Relaxed structures: P4/mbm Mo3B2(201) on P42/nmc HfO2(100)

1 cell of Mo3B2(201) on 3 of HfO2(100), with [010] along [011]; the film is strained by +4.6% and +0.8% in the plane and −1.5% along its normal. The learned potential PET-MAD placed the film on the substrate, for up to three pairs of terminations. DFT then relaxed up to 6 Å on each side of the interface, with the rest of the substrate held and the rest of the film rigid, and the same atoms of each slab alone.

The interface (24 B, 33 Hf, 36 Mo and 66 O atoms), relaxed in r2SCAN+rVV10:
159
Lattice="3.5642 5.1523 0 -7.1284 5.1523 0 0 0 44.8" pbc="T T F"
O -1.783 3.343 6.717
O 1.781 3.343 6.717
O -5.347 6.063 6.651
O -1.782 6.063 6.651
O 1.782 6.063 6.651
O -1.783 8.495 6.717
Hf -0.001 2.046 6.991
Hf -3.565 7.199 6.991
Hf -0.001 7.199 6.991
Hf -5.346 4.676 8.256
Hf -1.782 4.676 8.256
Hf 1.782 4.676 8.256
O 0.001 0.693 8.503
O -3.563 5.846 8.503
O 0.001 5.846 8.503
O -3.565 3.313 8.55
O -0.001 3.313 8.55
O -3.565 8.465 8.55
O -5.348 4.135 10.316
O -1.784 4.135 10.316
O 1.78 4.135 10.316
O -1.782 1.568 10.473
Hf 0.002 2.522 10.483
O -5.346 6.72 10.473
O -1.782 6.72 10.473
Hf -3.562 7.675 10.483
Hf 0.002 7.675 10.483
O 0 1.038 12.156
O -3.564 3.615 12.156
O 0 3.614 12.156
Hf -5.346 5.152 12.156
Hf -1.782 5.152 12.156
Hf 1.782 5.152 12.156
O -3.564 6.191 12.156
O 0 6.191 12.156
O -3.564 8.767 12.156
O -1.782 1.538 13.938
Hf -3.564 2.576 13.938
Hf 0 2.576 13.938
O -5.346 4.114 13.938
O -1.782 4.114 13.938
O 1.782 4.114 13.938
O -5.346 6.69 13.938
O -1.782 6.69 13.938
Hf -3.564 7.728 13.938
O 0 1.038 15.72
O -3.564 3.615 15.72
O 0 3.614 15.72
Hf -5.346 5.152 15.72
Hf -1.782 5.152 15.72
Hf 1.782 5.152 15.72
O -3.564 6.191 15.72
O 0 6.191 15.72
O -3.564 8.767 15.72
O -1.782 1.538 17.502
Hf -3.564 2.576 17.502
Hf 0 2.576 17.502
O -5.346 4.114 17.502
O -1.782 4.114 17.502
O 1.782 4.114 17.502
O -5.346 6.69 17.502
O -1.782 6.69 17.502
Hf -3.564 7.728 17.502
O 0 1.038 19.284
O -3.564 3.615 19.284
O 0 3.614 19.284
Hf -5.346 5.152 19.284
Hf -1.782 5.152 19.284
Hf 1.782 5.152 19.284
O -3.564 6.191 19.284
O 0 6.191 19.284
O -3.564 8.767 19.284
Hf -0.015 2.461 21.015
O -1.824 4.092 21.031
O -5.302 6.756 20.987
Hf -0.045 7.738 21.021
O -1.866 1.546 21.141
O -5.4 4.15 21.112
O 1.966 4.194 21.082
O -1.797 6.664 21.148
Hf -3.588 7.806 21.082
O 0.083 3.638 22.662
O 0.062 0.998 22.785
O -3.599 3.621 22.796
Hf -1.804 5.024 22.812
Hf 1.78 4.974 23.026
O -3.571 8.728 23
Hf -5.366 4.826 23.158
O -3.522 6.113 23.191
O -0.114 6.13 23.2
Hf 0.025 2.42 24.388
O -1.668 3.769 24.411
Hf -3.284 2.532 24.584
O 1.679 3.634 24.578
O -1.636 1.197 24.693
O -1.717 8.497 24.652
O -5.505 6.189 24.822
Hf -3.774 7.479 24.819
O -2.292 6.327 25.847
B -4.007 9.412 26.779
Mo -1.53 1.224 26.917
B -3.106 2.992 26.857
Mo -1.858 8.505 26.868
Mo -5.949 6.002 27.014
Mo -0.669 5.925 27.107
B -1.547 3.631 27.49
Mo 0.907 3.711 27.478
Mo -3.278 5.241 27.489
B -4.163 7.734 27.484
B -4.996 4.451 28.796
B 1.146 5.573 28.811
Mo -3.345 2.664 28.981
Mo -3.794 9.699 28.967
Mo -0.638 2.141 29.189
Mo -2.445 7.304 29.177
Mo -1.003 4.934 29.532
Mo -5.119 6.69 29.517
B 1.128 3.875 29.696
B -3.43 4.998 29.71
B 0.281 0.635 30.891
B -0.747 6.887 30.894
Mo -5.184 4.071 31.058
Mo 1.414 5.865 31.056
Mo -2.508 3.484 31.382
Mo -4.291 8.629 31.371
Mo 0.15 2.875 31.692
Mo -2.861 6.268 31.696
B -0.747 5.209 31.854
B -5.299 6.356 31.852
B -1.604 1.967 33.013
B -2.592 8.261 33.013
Mo 0.073 0.294 33.173
Mo -0.476 7.207 33.169
Mo -4.398 4.842 33.492
Mo 0.953 4.847 33.492
Mo -1.74 4.225 33.805
Mo -4.735 7.636 33.807
B -0.058 2.535 33.991
B -2.603 6.584 33.994
B -3.493 3.325 35.17
B 2.653 4.479 35.166
Mo -1.806 1.628 35.344
Mo -2.341 8.57 35.33
Mo -6.265 6.188 35.694
Mo -0.911 6.194 35.696
Mo 0.464 3.814 35.892
Mo -3.616 5.647 35.894
B -1.936 3.9 36.081
B -4.488 7.939 36.076
Mo -3.637 3.078 37.387
Mo 2.847 4.685 37.381
B -5.36 4.683 37.535
B 0.788 5.808 37.525
Mo -0.966 2.42 37.729
Mo -2.792 7.498 37.721
Mo -1.464 5.094 37.908
Mo -5.434 7.087 37.905
B 0.674 4.103 38.144
B -3.803 5.356 38.148

The strained slab of P4/mbm Mo3B2(201) alone (24 B and 36 Mo atoms), relaxed in r2SCAN+rVV10:
60
Lattice="3.5642 5.1523 0 -7.1284 5.1523 0 0 0 25.6" pbc="T T F"
B -3.086 3.006 7.11
B -4.028 9.37 7.114
Mo -1.464 1.256 7.356
Mo -1.874 8.402 7.351
Mo -5.945 5.954 7.495
Mo -0.583 5.989 7.49
B -1.539 3.658 7.692
B -4.129 7.677 7.695
Mo -3.274 5.258 7.848
Mo 0.942 3.663 7.851
B -4.971 4.433 9.164
B 1.152 5.554 9.161
Mo -3.314 2.671 9.372
Mo -3.797 9.699 9.375
Mo -0.645 2.156 9.543
Mo -2.435 7.304 9.544
Mo -0.984 4.928 9.899
Mo -5.096 6.69 9.895
B 1.144 3.865 10.065
B -3.408 4.997 10.065
B -0.73 6.902 11.248
B 0.282 0.645 11.253
Mo -5.164 4.097 11.429
Mo 1.406 5.851 11.429
Mo -2.505 3.487 11.745
Mo -4.289 8.64 11.748
Mo 0.153 2.885 12.06
Mo -2.857 6.278 12.065
B -0.743 5.219 12.222
B -5.295 6.365 12.221
B -1.6 1.977 13.381
B -2.588 8.271 13.381
Mo 0.077 0.304 13.542
Mo -0.472 7.217 13.537
Mo -4.394 4.852 13.861
Mo 0.956 4.857 13.86
Mo -1.736 4.234 14.174
Mo -4.731 7.646 14.175
B -0.054 2.545 14.359
B -2.599 6.594 14.362
B -3.489 3.335 15.538
B 2.657 4.489 15.535
Mo -1.802 1.638 15.712
Mo -2.337 8.58 15.698
Mo -6.261 6.198 16.062
Mo -0.908 6.204 16.064
Mo 0.467 3.823 16.261
Mo -3.612 5.657 16.262
B -1.932 3.91 16.449
B -4.485 7.949 16.444
Mo 2.85 4.695 17.75
Mo -3.633 3.088 17.755
B -5.357 4.693 17.903
B 0.791 5.818 17.893
Mo -0.962 2.429 18.098
Mo -2.789 7.508 18.089
Mo -1.46 5.104 18.276
Mo -5.43 7.097 18.273
B 0.678 4.113 18.512
B -3.799 5.366 18.516
